Relaxed structures: PtAl2 with Ga on 3 of 14 Al sites

The cell and atoms relaxed within their starting symmetry. The learned potential PET-MAD chose the sites of any additives.

The crystal (Al11Ga3Pt7), relaxed in r2SCAN:
21
Lattice="7.2342 0.0024 0.008 -1.2033 7.137 0.0037 -1.1985 -1.423 6.9881" pbc="T T T"
Al 6.026 2.245 0.253
Al 3.617 6.73 0.751
Pt 3.609 1.826 0.995
Al 2.41 4.081 1.254
Al 1.204 1.431 1.745
Pt 0.021 3.664 1.981
Ga -1.199 5.925 2.248
Ga 4.813 3.261 2.748
Pt 3.601 5.522 3.009
Al 3.626 0.611 3.252
Al 1.212 5.104 3.751
Pt 1.227 0.201 4.005
Ga 0.015 2.451 4.257
Al 6.033 -0.2 4.752
Pt 4.815 2.039 5.018
Al 3.625 4.288 5.253
Al 2.42 1.631 5.743
Pt 1.224 3.888 6.01
Al 1.219 -1.012 6.247
Al -1.198 3.471 6.746
Pt 6.037 -1.412 6.977
